Relaxed surfaces of Ra2TiSnO6 (Fm-3m)

Miller indices refer to the conventional cell with roughly a = 8.2 Å. A slab's termination, or an adsorbate's site, needn't be the most stable one. Unless it was free, the lattice is the bulk crystal's, which may come from another functional.

A (111) slab (36 O, 12 Ra, 6 Sn and 6 Ti atoms), relaxed in r2SCAN:
60
Lattice="5.818 0 0 0 10.077 0 0 0 30.171" pbc="T T F"
Sn 0 3.389 8.116
Ra 0 6.939 9.024
Ra 2.909 1.495 9.154
O 0 1.708 9.183
O 1.484 4.185 9.166
O 4.334 4.185 9.166
O 2.909 6.564 9.214
O 1.334 9.334 9.282
O 4.484 9.334 9.282
Ti 2.909 5.16 10.219
Ti 0 10.039 10.249
O 1.46 5.865 11.449
O 4.358 5.865 11.449
Ra 2.909 8.404 11.416
O 1.45 0.866 11.527
O 4.368 0.866 11.527
O 2.909 3.344 11.503
Ra 0 3.367 11.548
O 0 8.403 11.509
Sn 2.909 1.684 12.731
Sn 0 6.72 12.693
O 0 4.998 13.906
Ra 2.909 5.05 13.854
O 1.492 7.574 13.92
O 4.326 7.574 13.92
Ra 0 10.065 13.881
O 1.414 2.541 13.958
O 4.404 2.541 13.958
O 2.909 10.032 13.951
Ti 0 3.359 15.086
Ti 2.909 8.397 15.086
O 1.414 4.177 16.213
O 4.404 4.177 16.213
O 2.909 6.763 16.22
O 0 1.72 16.265
Ra 2.909 1.668 16.317
Ra 0 6.73 16.29
O 1.492 9.221 16.251
O 4.326 9.221 16.251
Sn 2.909 5.034 17.44
Sn 0 10.075 17.478
Ra 0 3.351 18.623
O 1.45 5.852 18.644
O 4.368 5.852 18.644
O 1.46 0.853 18.722
O 4.358 0.853 18.722
O 2.909 3.374 18.668
O 0 8.392 18.662
Ra 2.909 8.391 18.755
Ti 0 6.756 19.922
Ti 2.909 1.558 19.953
O 1.334 7.461 20.889
O 4.484 7.461 20.889
O 2.909 0.154 20.957
O 1.484 2.533 21.005
O 4.334 2.533 21.005
O 0 5.01 20.988
Ra 2.909 5.223 21.017
Ra 0 9.856 21.147
Sn 0 3.329 22.055

A (111) slab (18 O, 6 Ra, 3 Sn and 3 Ti atoms), relaxed in r2SCAN with the first 10 atoms held:
30
Lattice="5.818 0 0 -2.909 5.0385 0 0 0 28.9834" pbc="T T F"
Sn 2.909 1.679 12.71
Ra 0 0 13.898
O -1.419 2.54 13.927
O 1.419 2.54 13.927
O 0 4.997 13.927
Ti 0 3.359 15.086
O 0 1.721 16.244
O -1.419 4.178 16.244
O 1.419 4.178 16.244
Ra 2.909 1.679 16.273
Sn 0 3.359 8.024
O 0 1.642 9.204
Ra 2.909 1.679 9.205
O -1.487 4.218 9.204
O 1.487 4.218 9.204
Ti 0 0 10.263
O 1.441 0.832 11.464
O 4.377 0.832 11.464
O 2.909 3.375 11.464
Ra 0 3.359 11.564
Sn 0 0 17.467
O 1.452 0.839 18.653
O 4.366 0.839 18.653
O 2.909 3.361 18.653
Ra 0 3.359 18.813
Ti 2.909 1.679 19.921
O 2.909 0.134 20.931
O 1.57 2.452 20.931
O 4.248 2.452 20.931
Ra 0 0 21.201

A (311) slab (60 O, 20 Ra, 10 Sn and 10 Ti atoms), relaxed in r2SCAN:
100
Lattice="10.077 0 0 3.359 11.1405 0 0 0 28.3239" pbc="T T F"
O 5.186 2.795 7.755
Sn 4.384 4.503 7.809
O 2.565 4.829 8.306
O 5.324 6.032 8.435
Ra 8.404 0.527 8.523
Ra 10.128 5.989 8.529
O 9.428 3.187 8.615
O 6.056 8.503 8.642
O 3.599 0.815 8.653
O 11.119 8.804 8.665
Ti 5.076 1.399 9.312
Ti 6.785 7.145 9.401
Ra 3.454 8.144 9.611
Ra 1.655 2.406 9.654
O 9.319 10.937 9.731
O 7.697 5.347 9.786
O 8.471 7.943 9.811
O 6.788 2.411 9.862
O 3.983 10.913 9.876
Sn 8.427 3.516 10.305
Sn 10.125 9.077 10.359
Ra 6.674 10.149 10.804
O 4.294 1.878 10.976
O 10.29 4.601 11.034
O 11.054 7.176 11.042
O 9.274 1.716 11.118
O 5.935 7.272 11.063
O 11.783 10.164 11.131
Ra 5.183 4.534 11.152
Ti 13.419 11.106 11.54
Ti 11.688 5.586 11.9
O 3.367 6.494 12.132
O 1.709 1.005 12.224
O 2.568 3.85 12.192
O 4.205 9.376 12.188
Ra 6.772 0.984 12.319
Ra 8.428 6.582 12.335
O 9.241 9.34 12.293
O 7.566 3.823 12.354
Sn 3.375 2.017 12.837
Sn 5.024 7.616 12.904
O 4.229 0.222 13.525
Ra 10.031 2.98 13.474
O 5.067 3.064 13.538
O 5.904 5.765 13.53
O 6.781 8.645 13.532
O 9.275 0.257 13.607
O 10.963 5.795 13.562
Ra 11.769 8.656 13.579
Ti 6.718 4.051 14.162
Ti 8.397 9.621 14.162
O 4.161 7.845 14.717
Ra 5.026 10.587 14.745
O 2.473 2.307 14.762
O 7.532 2.337 14.794
O 8.369 5.039 14.786
O 9.207 7.881 14.799
O 10.014 10.598 14.792
Ra 3.405 5.122 14.85
Sn 8.412 0.486 15.42
Sn 10.061 6.085 15.487
Ra 5.008 1.52 15.989
O 5.87 4.28 15.97
Ra 6.664 7.118 16.005
O 7.554 9.902 16.031
O 10.868 4.252 16.132
O 11.727 7.097 16.1
O 12.59 9.867 16.136
O 10.069 1.608 16.192
Ti 1.748 2.516 16.424
Ti 3.376 8.137 16.784
Ra 8.253 3.568 17.172
O 4.162 6.386 17.206
O 5.012 9.079 17.193
O 7.501 0.83 17.261
O 2.382 0.927 17.282
O 3.146 3.501 17.29
O 9.142 6.224 17.348
Ra 10.121 9.094 17.52
Sn 5.009 4.586 18.019
Sn 6.67 10.166 17.965
O 2.735 8.33 18.448
O 4.965 0.159 18.513
O 5.739 2.755 18.538
O 6.648 5.691 18.462
O 7.476 8.306 18.593
Ra 11.781 5.697 18.67
Ra 13.341 11.098 18.713
Ti 6.651 0.957 18.923
Ti 8.36 6.703 19.012
O 4.008 4.916 19.709
O 9.837 7.287 19.671
O 5.676 10.439 19.658
O 10.739 10.74 19.682
Ra 3.308 2.113 19.795
Ra 5.032 7.576 19.801
O 8.112 2.07 19.889
O 10.871 3.273 20.018
Sn 9.052 3.6 20.515
O 8.25 5.308 20.569

A (221) slab (48 O, 16 Ra, 8 Sn and 8 Ti atoms), relaxed in r2SCAN:
80
Lattice="5.818 0 0 0 17.4539 0 0 0 26.8904" pbc="T T F"
O 0 0.737 7.43
Ra 2.909 2.16 7.881
O 1.513 13.131 8.742
O 4.305 13.131 8.742
O 1.563 4.255 8.827
O 4.255 4.255 8.827
Sn 2.909 8.617 8.796
Ra 2.909 15.32 9.04
Ti 0 17.448 8.988
O 0 15.618 9.231
Ra 0 6.52 9.302
O 2.909 6.703 9.359
O 1.507 0.597 9.879
O 4.311 0.597 9.879
Ti 2.909 4.738 9.905
Sn 0 13.53 9.943
O 1.415 9.129 10.025
O 4.403 9.129 10.025
Ra 2.909 11.629 10.514
O 2.909 2.909 10.775
Ra 0 2.999 10.768
O 0 11.544 10.786
Ti 0 9.754 11.348
Sn 2.909 0.982 11.427
O 1.44 5.346 11.448
O 4.378 5.346 11.448
O 1.489 14.12 11.392
O 4.329 14.12 11.392
O 2.909 16.459 11.972
Ra 2.909 7.702 12.113
O 0 7.806 12.057
Ra 0 16.46 12.145
O 1.432 10.146 12.653
O 4.386 10.146 12.653
Ti 2.909 14.504 12.655
O 1.408 1.425 12.814
O 4.41 1.425 12.814
Sn 0 5.843 12.823
O 2.909 12.672 13.32
Ra 0 12.597 13.436
Ra 2.909 3.888 13.455
O 0 3.812 13.57
Sn 2.909 10.641 14.067
O 1.501 15.059 14.076
O 4.317 15.059 14.076
Ti 0 1.98 14.235
O 1.477 6.339 14.238
O 4.341 6.339 14.238
Ra 2.909 0.024 14.746
O 2.909 8.678 14.833
Ra 0 8.783 14.777
O 0 0.026 14.918
O 1.469 11.138 15.442
O 4.349 11.138 15.442
O 1.42 2.364 15.499
O 4.398 2.364 15.499
Ti 2.909 6.73 15.542
Sn 0 15.502 15.463
O 2.909 4.94 16.105
Ra 2.909 13.486 16.123
O 0 13.576 16.116
Ra 0 4.855 16.376
Sn 2.909 2.954 16.947
O 1.494 7.356 16.865
O 4.324 7.356 16.865
Ti 0 11.746 16.985
O 1.402 15.887 17.011
O 4.416 15.887 17.011
O 0 9.782 17.531
Ra 2.909 9.965 17.589
O 2.909 0.866 17.659
Ra 0 1.164 17.85
Ti 2.909 16.49 17.903
O 1.396 3.353 18.148
O 4.421 3.353 18.148
Sn 0 7.867 18.094
O 1.346 12.229 18.064
O 4.472 12.229 18.064
Ra 0 14.324 19.01
O 2.909 15.747 19.461

A (331) slab (72 O, 24 Ra, 12 Sn and 12 Ti atoms), relaxed in r2SCAN:
120
Lattice="11.6359 0 0 2.909 12.6799 0 0 0 27.2456" pbc="T T F"
O 11.64 0.942 7.864
Sn 5.823 3.911 8.021
O 5.795 1.827 8.053
Ra 2.62 2.222 8.426
Ra 9.035 2.201 8.402
O 10.165 8.389 8.516
O 13.045 8.384 8.503
O 8.726 11.379 8.474
O 4.471 8.354 8.572
O 7.233 8.363 8.572
Ra 5.918 10.518 9.042
Ra 11.541 10.497 9.018
Ti 5.82 0.294 9.14
O 2.924 10.763 9.249
Ti 2.914 12.582 9.276
O 7.289 4.129 9.399
O 4.36 4.167 9.404
O 10.044 4.231 9.529
O 1.612 4.259 9.532
Sn 2.913 8.629 9.747
Ra 11.665 6.473 9.781
Sn 8.726 8.417 9.835
O 1.497 0.404 10.225
O 4.329 0.384 10.206
O 7.325 0.399 10.186
O 10.149 0.41 10.222
Ra 5.792 6.624 10.2
O 2.917 6.58 10.419
O 8.708 6.506 10.458
Ti 2.842 4.737 10.75
Ti 8.816 4.643 10.767
O 10.183 9.1 11.221
O 2.923 2.635 11.253
O 8.719 2.642 11.253
Ra 11.656 2.739 11.347
O 4.407 9.064 11.295
O 7.267 9.087 11.253
O 13.056 9.07 11.255
Ra 5.813 2.737 11.418
Sn 2.924 0.677 11.787
Sn 8.72 0.667 11.787
O 5.827 11.334 12.134
O 11.629 11.322 12.115
O 10.163 4.93 12.194
O 1.478 4.961 12.191
O 4.368 4.965 12.236
O 7.26 4.944 12.25
Ra 2.904 11.302 12.281
Ra 8.734 11.332 12.265
Ti 11.65 9.286 12.505
Ti 5.804 9.318 12.585
O 11.625 7.434 13.011
Ra 2.902 7.319 13.129
Ra 8.731 7.316 13.148
O 5.826 7.441 13.086
O 1.403 0.97 13.195
O 4.41 0.977 13.216
O 7.241 0.971 13.201
O 10.225 0.966 13.188
Sn 5.817 5.328 13.647
Sn 11.637 5.35 13.598
O 10.213 9.707 14.044
O 13.044 9.701 14.03
Ra 2.916 3.359 14.116
Ra 8.723 3.362 14.098
O 4.415 9.708 14.05
O 7.229 9.711 14.058
O 5.828 3.244 14.235
O 11.628 3.237 14.159
Ti 5.804 1.392 14.74
Ti 11.65 1.36 14.66
O 1.45 5.712 15.009
O 10.194 5.734 14.995
Ra 11.628 12.026 14.98
Ra 5.823 12.056 14.965
O 4.34 5.717 15.054
O 7.291 5.748 15.052
O 2.9 12.023 15.111
O 8.733 12.036 15.13
Sn 2.894 10.001 15.458
Sn 8.734 10.011 15.458
Ra 11.64 7.941 15.827
Ra 5.797 7.939 15.898
O 1.411 1.614 15.95
O 4.398 1.607 15.991
O 7.271 1.578 16.025
O 10.186 1.591 15.992
O 2.895 8.043 15.993
O 8.735 8.036 15.993
Ti 2.976 5.94 16.496
Ti 8.638 6.035 16.479
O 2.901 4.098 16.827
O 8.746 4.172 16.788
Ra 11.662 4.054 17.046
O 4.321 10.274 17.02
O 7.305 10.268 17.024
O 13.125 10.294 17.04
O 10.129 10.279 17.06
Sn 8.728 2.26 17.411
Sn 2.905 2.049 17.499
Ra 5.789 4.205 17.465
O 4.206 6.419 17.714
O 7.41 6.447 17.716
O 10.165 6.549 17.847
O 13.094 6.511 17.842
Ti 5.813 10.776 17.969
O 5.803 12.595 17.997
Ti 11.634 10.384 18.106
Ra 5.913 0.181 18.227
Ra 11.536 0.16 18.204
O 1.347 2.324 18.674
O 4.409 2.294 18.742
O 7.289 2.289 18.73
O 10.221 2.315 18.674
Ra 3.198 8.456 18.82
Ra 8.419 8.477 18.844
O 11.637 11.979 18.771
Sn 11.631 6.767 19.224
O 11.659 8.851 19.193
O 5.814 9.736 19.382
